Relaxed structures: amorphous Al0.5P0.5O1.71N0.19 on GaN

The learned potential PET-MAD made the insulator by melting and quenching. DFT then relaxed each cell, the stacks only partly.

A periodic stack with two interfaces, and hydrogen caps where the channel is cut (Al21Ga120H18N128O81P21), relaxed in r2SCAN:
389
Lattice="9.5674 5.5237 0 -9.5674 5.5237 0 0 0 47.1805" pbc="T T T"
Ga -4.846 2.882 -0.002
Ga -3.114 5.518 0.002
Ga -1.582 2.773 0.147
Ga 4.777 2.794 0.051
Ga -1.627 8.357 0.115
Ga 0.02 5.581 0.177
N -3.244 1.904 0.608
N 3.171 1.876 0.603
N 4.796 4.646 0.605
N -4.771 4.715 0.615
N 7.912 4.667 0.603
N -3.181 7.37 0.61
N 1.58 10.115 0.635
N 0.028 1.876 0.679
N 1.632 4.648 0.66
N -0.076 7.418 0.695
N 3.21 7.396 0.654
N -1.575 4.627 0.754
Ga 0.013 1.844 2.602
Ga 3.181 1.839 2.568
Ga -4.787 4.621 2.573
Ga 1.612 4.601 2.597
Ga 4.784 4.619 2.562
Ga 7.965 4.623 2.581
Ga -3.187 7.36 2.597
Ga -0.004 7.378 2.632
Ga 3.192 7.364 2.576
Ga 6.36 7.369 2.579
Ga 1.594 10.121 2.563
Ga -1.596 4.606 2.65
N 0 0 3.237
N -4.784 2.762 3.237
N -1.595 2.762 3.237
N 1.595 2.762 3.237
N 4.784 2.762 3.237
N -6.378 5.524 3.237
N -3.189 5.524 3.237
N 0 5.524 3.237
N 3.189 5.524 3.237
N 6.378 5.524 3.237
N -1.595 8.286 3.237
N 1.595 8.286 3.237
Ga 0 0 5.194
Ga -4.784 2.762 5.194
Ga -1.595 2.762 5.194
Ga 1.595 2.762 5.194
Ga 4.784 2.762 5.194
Ga -6.378 5.524 5.194
Ga -3.189 5.524 5.194
Ga 0 5.524 5.194
Ga 3.189 5.524 5.194
Ga 6.378 5.524 5.194
Ga -1.595 8.286 5.194
Ga 1.595 8.286 5.194
N -3.189 1.841 5.835
N 0 1.841 5.835
N 3.189 1.841 5.835
N -7.973 4.603 5.835
N -4.784 4.603 5.835
N -1.595 4.603 5.835
N 1.595 4.603 5.835
N 4.784 4.603 5.835
N 7.973 4.603 5.835
N -3.189 7.365 5.835
N 0 7.365 5.835
N 3.189 7.365 5.835
Ga -3.189 1.841 7.792
Ga 0 1.841 7.792
Ga 3.189 1.841 7.792
Ga -7.973 4.603 7.792
Ga -4.784 4.603 7.792
Ga -1.595 4.603 7.792
Ga 1.595 4.603 7.792
Ga 4.784 4.603 7.792
Ga 7.973 4.603 7.792
Ga -3.189 7.365 7.792
Ga 0 7.365 7.792
Ga 3.189 7.365 7.792
N 0 0 8.432
N -4.784 2.762 8.432
N -1.595 2.762 8.432
N 1.595 2.762 8.432
N 4.784 2.762 8.432
N -6.378 5.524 8.432
N -3.189 5.524 8.432
N 0 5.524 8.432
N 3.189 5.524 8.432
N 6.378 5.524 8.432
N -1.595 8.286 8.432
N 1.595 8.286 8.432
Ga 0 0 10.389
Ga -4.784 2.762 10.389
Ga -1.595 2.762 10.389
Ga 1.595 2.762 10.389
Ga 4.784 2.762 10.389
Ga -6.378 5.524 10.389
Ga -3.189 5.524 10.389
Ga 0 5.524 10.389
Ga 3.189 5.524 10.389
Ga 6.378 5.524 10.389
Ga -1.595 8.286 10.389
Ga 1.595 8.286 10.389
N -3.189 1.841 11.029
N 0 1.841 11.029
N 3.189 1.841 11.029
N -7.973 4.603 11.029
N -4.784 4.603 11.029
N -1.595 4.603 11.029
N 1.595 4.603 11.029
N 4.784 4.603 11.029
N 7.973 4.603 11.029
N -3.189 7.365 11.029
N 0 7.365 11.029
N 3.189 7.365 11.029
H -3.189 1.841 12.049
H 0 1.841 12.049
H 3.189 1.841 12.049
H -7.973 4.603 12.049
H -1.595 4.603 12.049
H 4.784 4.603 12.049
H -3.189 7.365 12.049
H 0 7.365 12.049
H 3.189 7.365 12.049
H -3.189 1.841 16.009
H 0 1.841 16.009
H 3.189 1.841 16.009
H -7.973 4.603 16.009
H -1.595 4.603 16.009
H 4.784 4.603 16.009
H -3.189 7.365 16.009
H 0 7.365 16.009
H 3.189 7.365 16.009
N -3.189 1.841 17.029
N 0 1.841 17.029
N 3.189 1.841 17.029
N -7.973 4.603 17.029
N -4.784 4.603 17.029
N -1.595 4.603 17.029
N 1.595 4.603 17.029
N 4.784 4.603 17.029
N 7.973 4.603 17.029
N -3.189 7.365 17.029
N 0 7.365 17.029
N 3.189 7.365 17.029
Ga 0 0 17.669
Ga -4.784 2.762 17.669
Ga -1.595 2.762 17.669
Ga 1.595 2.762 17.669
Ga 4.784 2.762 17.669
Ga -6.378 5.524 17.669
Ga -3.189 5.524 17.669
Ga 0 5.524 17.669
Ga 3.189 5.524 17.669
Ga 6.378 5.524 17.669
Ga -1.595 8.286 17.669
Ga 1.595 8.286 17.669
N 0 0 19.626
N -4.784 2.762 19.626
N -1.595 2.762 19.626
N 1.595 2.762 19.626
N 4.784 2.762 19.626
N -6.378 5.524 19.626
N -3.189 5.524 19.626
N 0 5.524 19.626
N 3.189 5.524 19.626
N 6.378 5.524 19.626
N -1.595 8.286 19.626
N 1.595 8.286 19.626
Ga -3.189 1.841 20.266
Ga 0 1.841 20.266
Ga 3.189 1.841 20.266
Ga -7.973 4.603 20.266
Ga -4.784 4.603 20.266
Ga -1.595 4.603 20.266
Ga 1.595 4.603 20.266
Ga 4.784 4.603 20.266
Ga 7.973 4.603 20.266
Ga -3.189 7.365 20.266
Ga 0 7.365 20.266
Ga 3.189 7.365 20.266
N -3.189 1.841 22.223
N 0 1.841 22.223
N 3.189 1.841 22.223
N -7.973 4.603 22.223
N -4.784 4.603 22.223
N -1.595 4.603 22.223
N 1.595 4.603 22.223
N 4.784 4.603 22.223
N 7.973 4.603 22.223
N -3.189 7.365 22.223
N 0 7.365 22.223
N 3.189 7.365 22.223
Ga 0 0 22.863
Ga -4.784 2.762 22.863
Ga -1.595 2.762 22.863
Ga 1.595 2.762 22.863
Ga 4.784 2.762 22.863
Ga -6.378 5.524 22.863
Ga -3.189 5.524 22.863
Ga 0 5.524 22.863
Ga 3.189 5.524 22.863
Ga 6.378 5.524 22.863
Ga -1.595 8.286 22.863
Ga 1.595 8.286 22.863
N 0 0 24.82
N -4.784 2.762 24.82
N -1.595 2.762 24.82
N 1.595 2.762 24.82
N 4.784 2.762 24.82
N -6.378 5.524 24.82
N -3.189 5.524 24.82
N 0 5.524 24.82
N 3.189 5.524 24.82
N 6.378 5.524 24.82
N -1.595 8.286 24.82
N 1.595 8.286 24.82
Ga -1.606 4.599 25.421
Ga 1.591 4.604 25.435
Ga -3.176 7.365 25.439
Ga 3.189 7.362 25.448
Ga -0.004 1.839 25.456
Ga -7.96 4.604 25.499
Ga -4.789 4.59 25.493
Ga 4.79 4.59 25.479
Ga 7.971 4.608 25.469
Ga -6.376 7.343 25.459
Ga 0 7.381 25.466
Ga 6.379 7.355 25.488
N -1.632 4.582 27.347
N -0.001 1.838 27.419
N 4.777 4.517 27.445
N 1.55 4.588 27.408
N -6.399 7.274 27.389
N -3.123 7.341 27.367
N 3.191 7.292 27.362
N 6.412 7.305 27.446
N -0.007 7.382 27.422
N -1.576 10.133 27.413
N -4.767 4.527 27.478
N -7.939 4.583 27.463
Ga -0.052 5.54 27.928
Ga 1.614 2.721 27.953
Ga -1.594 2.752 28.01
Ga -3.205 5.526 27.98
Ga 3.17 5.466 27.953
Ga -4.774 8.154 28.049
Ga 0.026 11.029 28.031
Ga 6.392 5.463 28.142
Ga 1.626 8.234 28.095
Ga 4.777 8.167 28.122
Ga -1.59 8.306 28.06
Ga -6.339 5.455 28.201
O -4.695 7.255 29.597
O -0.565 5.59 29.733
O 0.073 0.281 29.841
O 1.922 2.838 29.789
O 4.695 7.591 29.82
O 1.812 8.075 29.841
O -1.465 3.202 29.867
O 3.2 5.02 29.926
O -1.778 8.61 29.891
N 6.19 5.168 30.017
O -6.052 4.94 30.058
O -3.016 5.165 30.102
P -1.563 4.636 30.369
Al 4.687 6.079 30.605
P 2.494 3.854 30.742
Al -4.701 5.957 30.715
P 7.08 4.094 30.816
Al 2.546 9.166 30.935
P 0.098 10.983 31.34
O 1.244 4.495 31.454
O 8.236 4.814 31.645
O 1.158 9.965 31.672
O 3.425 3.319 31.764
O -1.22 4.662 31.911
O -3.297 8.95 31.897
O 0.244 1.177 32.16
O 3.999 6.099 32.198
O -4.62 6.46 32.315
O 3.418 8.544 32.327
Al -4.699 8.136 32.588
P 0.204 4.486 32.663
P 3.877 7.331 33.13
O 0.163 3.243 33.447
O 0.508 5.736 33.42
O 5.295 7.562 33.64
Al 0.581 1.485 33.998
O 4.721 3.314 34.166
O -7.295 6.71 34.233
O 2.871 7.015 34.241
O 9.156 5.563 34.384
Al 1.649 5.873 34.822
O 2.516 4.327 34.892
Al -3.382 2.236 35.131
P 3.927 3.9 35.309
O -3.187 4.04 35.288
P 8.248 5.307 35.602
O 7.266 6.535 35.6
Al -6.465 6.446 35.659
O -1.964 9.522 35.73
O 0.246 2.178 35.773
O -5.461 5.049 35.929
O 4.619 5.063 35.97
O 0.519 6.014 36.081
O 3.781 2.636 36.297
P -4.348 4.055 36.318
N 4.914 8.036 36.461
N 9.261 5.496 36.992
P 0.422 1.417 37.065
Al 4.358 6.446 37.122
O -7.539 6.677 37.189
N -1.719 6.067 37.307
P -0.177 6.489 37.367
O -0.02 8.007 37.387
O -3.842 4.668 37.692
O 2.794 6.498 37.698
Al 3.053 2.455 37.999
Al -0.269 9.529 38.145
O 0.133 2.23 38.308
P -2.449 5.137 38.292
O 5.266 5.673 38.44
O 0.447 5.843 38.617
O 2.578 3.824 38.79
O -5.433 6.814 38.756
O -1.795 3.969 38.948
Al 2.156 5.486 38.907
O -1.732 9.482 39.099
O -2.309 1.353 39.168
O 1.013 9.553 39.406
O -3.116 6.043 39.489
P 5.978 6.266 39.623
O -3.883 8.437 39.637
Al -1.015 2.402 39.688
P -4.336 6.948 39.783
P -2.611 9.206 40.29
O 5.127 7.23 40.428
O -0.071 1.029 40.624
O 6.258 5.074 40.644
O 2.437 6.023 40.65
P 1.366 9.054 40.795
O 2.855 8.743 40.938
O -0.404 5.208 41.178
O -4.821 6.653 41.176
O -1.416 2.979 41.318
Al 3.649 7.182 41.338
O 0.556 7.856 41.268
O -2.12 8.515 41.468
Al 0.935 6.179 41.619
O 1.018 10.202 41.817
O -2.794 4.947 41.911
P 0.125 0.466 42.001
P -1.401 4.346 41.966
Al -4.033 5.917 42.58
O 8.398 5.584 42.731
O 1.033 1.314 42.901
O 3.998 6.748 43.027
O 1.426 5.877 43.287
O 5.378 4.109 43.403
O -5.092 4.832 43.375
N -0.887 4.259 43.458
O -3.407 7.235 43.503
O 2.544 8.858 43.725
Al 4.732 5.588 44.171
Al 2.442 7.113 44.254
P -3.584 8.513 44.272
P -6.053 4.282 44.434
Al 7.942 5.248 44.445
Al 1.331 1.063 44.636
Al 1.546 4.605 44.599
O -2.197 9.004 44.846
P -1.373 4.398 44.913
O 1.604 2.834 45.216
N -6.733 5.533 45.212
N 3.164 5.463 45.184
O 6.286 5.856 45.152
N -0.15 0.234 45.315
O -5.237 3.324 45.39
O -2.487 5.379 45.362
O -4.568 8.239 45.413
O -1.664 3.016 45.508
O -0.005 4.972 45.573
O 1.341 7.49 45.568
Ga -0.001 0.021 47.119
Ga -6.423 5.556 47.085
Ga 3.197 5.583 47.076
Ga 6.332 5.619 47.077
Ga 1.57 8.27 47.142
Ga 1.583 2.824 47.156

A periodic stack with two interfaces, and hydrogen caps where the channel is cut (Al21Ga120H18N128O81P21), relaxed in r2SCAN:
389
Lattice="9.5674 5.5237 0 -9.5674 5.5237 0 0 0 47.9406" pbc="T T T"
Ga 6.556 5.503 0.007
Ga -6.446 5.61 0.037
Ga -3.238 5.574 0.003
Ga -1.666 8.257 0.016
Ga 1.594 2.799 0.098
Ga 9.393 5.496 0.069
Ga 1.53 8.32 0.105
Ga 4.763 2.814 0.168
N 3.216 7.464 0.507
N -3.157 1.845 0.582
N -4.834 4.635 0.566
N -1.639 4.601 0.572
N -8.043 4.659 0.613
N 1.584 4.65 0.598
N 4.86 4.676 0.595
N -0.052 7.344 0.629
N 0.013 1.817 0.671
N 3.177 1.887 0.729
N -3.218 7.358 0.728
N -1.606 9.995 0.825
Ga 3.203 7.372 2.527
Ga -3.189 1.841 2.565
Ga 0.002 1.84 2.61
Ga 3.187 1.847 2.646
Ga -7.985 4.615 2.592
Ga -4.791 4.602 2.562
Ga -1.599 4.603 2.563
Ga 1.598 4.619 2.562
Ga 4.793 4.625 2.566
Ga -3.187 7.367 2.635
Ga -0.017 7.36 2.596
Ga -1.601 10.108 2.69
N 0 0 3.237
N -4.784 2.762 3.237
N -1.595 2.762 3.237
N 1.595 2.762 3.237
N 4.784 2.762 3.237
N -6.378 5.524 3.237
N -3.189 5.524 3.237
N 0 5.524 3.237
N 3.189 5.524 3.237
N 6.378 5.524 3.237
N -1.595 8.286 3.237
N 1.595 8.286 3.237
Ga 0 0 5.194
Ga -4.784 2.762 5.194
Ga -1.595 2.762 5.194
Ga 1.595 2.762 5.194
Ga 4.784 2.762 5.194
Ga -6.378 5.524 5.194
Ga -3.189 5.524 5.194
Ga 0 5.524 5.194
Ga 3.189 5.524 5.194
Ga 6.378 5.524 5.194
Ga -1.595 8.286 5.194
Ga 1.595 8.286 5.194
N -3.189 1.841 5.835
N 0 1.841 5.835
N 3.189 1.841 5.835
N -7.973 4.603 5.835
N -4.784 4.603 5.835
N -1.595 4.603 5.835
N 1.595 4.603 5.835
N 4.784 4.603 5.835
N 7.973 4.603 5.835
N -3.189 7.365 5.835
N 0 7.365 5.835
N 3.189 7.365 5.835
Ga -3.189 1.841 7.792
Ga 0 1.841 7.792
Ga 3.189 1.841 7.792
Ga -7.973 4.603 7.792
Ga -4.784 4.603 7.792
Ga -1.595 4.603 7.792
Ga 1.595 4.603 7.792
Ga 4.784 4.603 7.792
Ga 7.973 4.603 7.792
Ga -3.189 7.365 7.792
Ga 0 7.365 7.792
Ga 3.189 7.365 7.792
N 0 0 8.432
N -4.784 2.762 8.432
N -1.595 2.762 8.432
N 1.595 2.762 8.432
N 4.784 2.762 8.432
N -6.378 5.524 8.432
N -3.189 5.524 8.432
N 0 5.524 8.432
N 3.189 5.524 8.432
N 6.378 5.524 8.432
N -1.595 8.286 8.432
N 1.595 8.286 8.432
Ga 0 0 10.389
Ga -4.784 2.762 10.389
Ga -1.595 2.762 10.389
Ga 1.595 2.762 10.389
Ga 4.784 2.762 10.389
Ga -6.378 5.524 10.389
Ga -3.189 5.524 10.389
Ga 0 5.524 10.389
Ga 3.189 5.524 10.389
Ga 6.378 5.524 10.389
Ga -1.595 8.286 10.389
Ga 1.595 8.286 10.389
N -3.189 1.841 11.029
N 0 1.841 11.029
N 3.189 1.841 11.029
N -7.973 4.603 11.029
N -4.784 4.603 11.029
N -1.595 4.603 11.029
N 1.595 4.603 11.029
N 4.784 4.603 11.029
N 7.973 4.603 11.029
N -3.189 7.365 11.029
N 0 7.365 11.029
N 3.189 7.365 11.029
H -3.189 1.841 12.049
H 0 1.841 12.049
H 3.189 1.841 12.049
H -7.973 4.603 12.049
H -1.595 4.603 12.049
H 4.784 4.603 12.049
H -3.189 7.365 12.049
H 0 7.365 12.049
H 3.189 7.365 12.049
H -3.189 1.841 16.009
H 0 1.841 16.009
H 3.189 1.841 16.009
H -7.973 4.603 16.009
H -1.595 4.603 16.009
H 4.784 4.603 16.009
H -3.189 7.365 16.009
H 0 7.365 16.009
H 3.189 7.365 16.009
N -3.189 1.841 17.029
N 0 1.841 17.029
N 3.189 1.841 17.029
N -7.973 4.603 17.029
N -4.784 4.603 17.029
N -1.595 4.603 17.029
N 1.595 4.603 17.029
N 4.784 4.603 17.029
N 7.973 4.603 17.029
N -3.189 7.365 17.029
N 0 7.365 17.029
N 3.189 7.365 17.029
Ga 0 0 17.669
Ga -4.784 2.762 17.669
Ga -1.595 2.762 17.669
Ga 1.595 2.762 17.669
Ga 4.784 2.762 17.669
Ga -6.378 5.524 17.669
Ga -3.189 5.524 17.669
Ga 0 5.524 17.669
Ga 3.189 5.524 17.669
Ga 6.378 5.524 17.669
Ga -1.595 8.286 17.669
Ga 1.595 8.286 17.669
N 0 0 19.626
N -4.784 2.762 19.626
N -1.595 2.762 19.626
N 1.595 2.762 19.626
N 4.784 2.762 19.626
N -6.378 5.524 19.626
N -3.189 5.524 19.626
N 0 5.524 19.626
N 3.189 5.524 19.626
N 6.378 5.524 19.626
N -1.595 8.286 19.626
N 1.595 8.286 19.626
Ga -3.189 1.841 20.266
Ga 0 1.841 20.266
Ga 3.189 1.841 20.266
Ga -7.973 4.603 20.266
Ga -4.784 4.603 20.266
Ga -1.595 4.603 20.266
Ga 1.595 4.603 20.266
Ga 4.784 4.603 20.266
Ga 7.973 4.603 20.266
Ga -3.189 7.365 20.266
Ga 0 7.365 20.266
Ga 3.189 7.365 20.266
N -3.189 1.841 22.223
N 0 1.841 22.223
N 3.189 1.841 22.223
N -7.973 4.603 22.223
N -4.784 4.603 22.223
N -1.595 4.603 22.223
N 1.595 4.603 22.223
N 4.784 4.603 22.223
N 7.973 4.603 22.223
N -3.189 7.365 22.223
N 0 7.365 22.223
N 3.189 7.365 22.223
Ga 0 0 22.863
Ga -4.784 2.762 22.863
Ga -1.595 2.762 22.863
Ga 1.595 2.762 22.863
Ga 4.784 2.762 22.863
Ga -6.378 5.524 22.863
Ga -3.189 5.524 22.863
Ga 0 5.524 22.863
Ga 3.189 5.524 22.863
Ga 6.378 5.524 22.863
Ga -1.595 8.286 22.863
Ga 1.595 8.286 22.863
N 0 0 24.82
N -4.784 2.762 24.82
N -1.595 2.762 24.82
N 1.595 2.762 24.82
N 4.784 2.762 24.82
N -6.378 5.524 24.82
N -3.189 5.524 24.82
N 0 5.524 24.82
N 3.189 5.524 24.82
N 6.378 5.524 24.82
N -1.595 8.286 24.82
N 1.595 8.286 24.82
Ga -1.589 4.613 25.396
Ga 1.59 4.604 25.436
Ga 4.775 4.593 25.431
Ga -1.588 10.126 25.427
Ga 0.012 1.834 25.456
Ga -7.963 4.601 25.474
Ga -4.785 4.598 25.463
Ga -6.375 7.361 25.461
Ga -3.201 7.38 25.469
Ga 0.014 7.359 25.46
Ga 3.204 7.37 25.486
Ga 6.36 7.363 25.466
N -1.575 4.612 27.305
N -4.749 4.597 27.409
N 1.582 4.604 27.367
N 4.768 4.588 27.354
N 0.05 7.343 27.441
N -6.382 7.353 27.392
N -1.569 10.11 27.37
N 1.621 10.108 27.446
N 0.015 1.805 27.47
N 6.362 7.332 27.48
N -3.206 7.415 27.475
N 3.256 7.38 27.485
Ga -1.59 2.769 27.889
Ga -3.166 5.542 27.941
Ga 6.369 5.451 27.945
Ga 1.614 2.764 28.026
Ga 0.01 5.49 28.015
Ga 3.191 5.511 27.99
Ga -1.562 8.277 27.997
Ga 0.016 10.994 28.03
Ga 4.724 2.787 28.112
Ga -6.343 5.539 28.101
Ga 1.649 8.274 28.074
Ga -4.741 2.821 28.198
O -1.785 3.167 29.706
O 6.323 4.728 29.681
O 3.085 5.209 29.799
O -2.75 5.544 29.758
O -1.097 8.275 29.826
O 1.739 3.035 29.85
O 4.246 2.978 29.909
O -0.271 5.214 29.896
O -6.151 5.524 29.864
O 2.013 8.258 29.937
O -0.094 10.609 29.905
O -4.509 3.159 30.098
P -1.621 4.641 30.305
P 2.995 3.768 30.382
P -0.611 9.416 30.686
Al -5.37 4.536 30.978
Al -3.089 2.676 31.145
P 6.557 5.164 31.118
O 7.078 6.578 31.075
P 1.858 8.198 31.453
O 0.414 8.91 31.736
O -1.762 9.843 31.662
N -2.008 4.156 31.79
O 2.902 3.888 31.883
O 5.454 4.876 32.062
O 2.814 9.356 32.063
O -4.269 5.204 32.19
O 1.971 6.967 32.211
O -4.081 2.418 32.611
P -2.849 5.138 32.824
Al 4.155 4.189 33.089
O -2.151 6.36 33.197
O -5.02 8.033 33.438
Al -6.827 4.225 33.922
O -6.268 5.878 33.879
P -4.063 2.891 34.054
O -3.044 4.11 34.095
O 4.084 5.212 34.425
O -5.448 3.327 34.495
P -5.389 7 34.481
O 5.978 7.359 35.029
N 1.241 9.383 34.966
O -4.097 6.432 35.102
O 3.326 2.117 35.583
Al 4.9 6.061 35.611
Al 0.089 7.994 35.755
O 0.418 6.333 35.888
N 0.326 0.683 36.089
O -0.032 3.225 36.298
P -8.407 4.864 36.251
O -1.705 7.98 36.515
O 6.023 5.068 36.587
Al -3.165 6.72 36.616
Al -0.339 5.004 36.669
O -7.034 5.209 36.894
P 0.342 1.926 37.032
O 3.919 6.691 37.001
Al -6.21 6.829 37.143
O -2.024 5.448 37.162
O 0.333 9.352 37.178
O 2.534 4.709 37.62
O 1.813 2.212 37.747
O -4.567 6.91 37.664
Al -1.163 8.797 37.992
P 6.162 5.211 38.091
P 3.435 5.81 38.13
O -0.416 1.765 38.361
O -0.034 4.682 38.423
O 6.645 6.566 38.517
Al 1.465 3.772 38.696
O 7.054 4.123 38.666
O 4.722 5.027 38.735
Al -1.764 4.955 38.936
N -3.343 3.938 39.022
O 2.823 6.539 39.319
O -0.33 8.116 39.34
Al -1.634 1.546 39.615
N -2.001 3.319 40.054
O -1.717 6.267 40.149
O 1.897 4.011 40.306
P -3.525 3.543 40.571
P -0.672 7.292 40.59
Al 2.014 5.658 40.689
O 5.256 7.75 40.82
O 8.067 6.212 41.07
O 0.615 6.617 41.089
N -3.727 4.565 41.734
O -1.16 8.229 41.697
O -6.22 3.825 41.91
Al 3.985 7.662 42.024
O 4.316 3.489 42.107
O -5.578 6.293 42.1
N 3.142 5.965 42.161
P -5.149 4.867 42.313
O 5.681 5.541 42.536
Al 7.43 5.919 42.623
P 4.337 4.888 42.707
Al -5.314 7.629 43.219
Al -0.775 8.622 43.389
O 8.212 4.746 43.718
O 4.481 7.816 43.71
O 0.647 4.955 43.815
O 0.986 8.863 43.768
O -2.058 1.677 43.887
O -4.978 4.762 43.93
Al 2.262 5.552 43.91
O -0.882 6.951 44.044
O 2.792 1.97 44.133
O -3.778 7.586 44.125
O 3.817 4.74 44.166
O -1.771 4.612 44.253
P -0.595 5.539 44.566
P -5.108 3.408 44.751
O 0.728 0.82 44.922
Al -2.349 3.107 44.945
O 2.089 6.922 44.921
P 1.633 8.36 45.034
Al -1.026 0.766 45.085
O 3.006 9.105 45.337
P 2.021 1.522 45.369
P -3.522 7.523 45.654
N -4.049 3.194 45.869
O -1.236 2.516 46.107
O -0.289 5.596 46.059
O -3.433 6.056 46.119
O -2.229 8.259 46.091
O 1.7 2.777 46.186
O -6.717 6.035 46.172
O -4.74 8.23 46.265
O 0.829 8.622 46.275
O 8.04 5.52 46.565
Ga 3.25 5.569 47.642
Ga -4.688 2.812 47.797
Ga -1.531 2.74 47.909
Ga -0.021 5.517 47.915
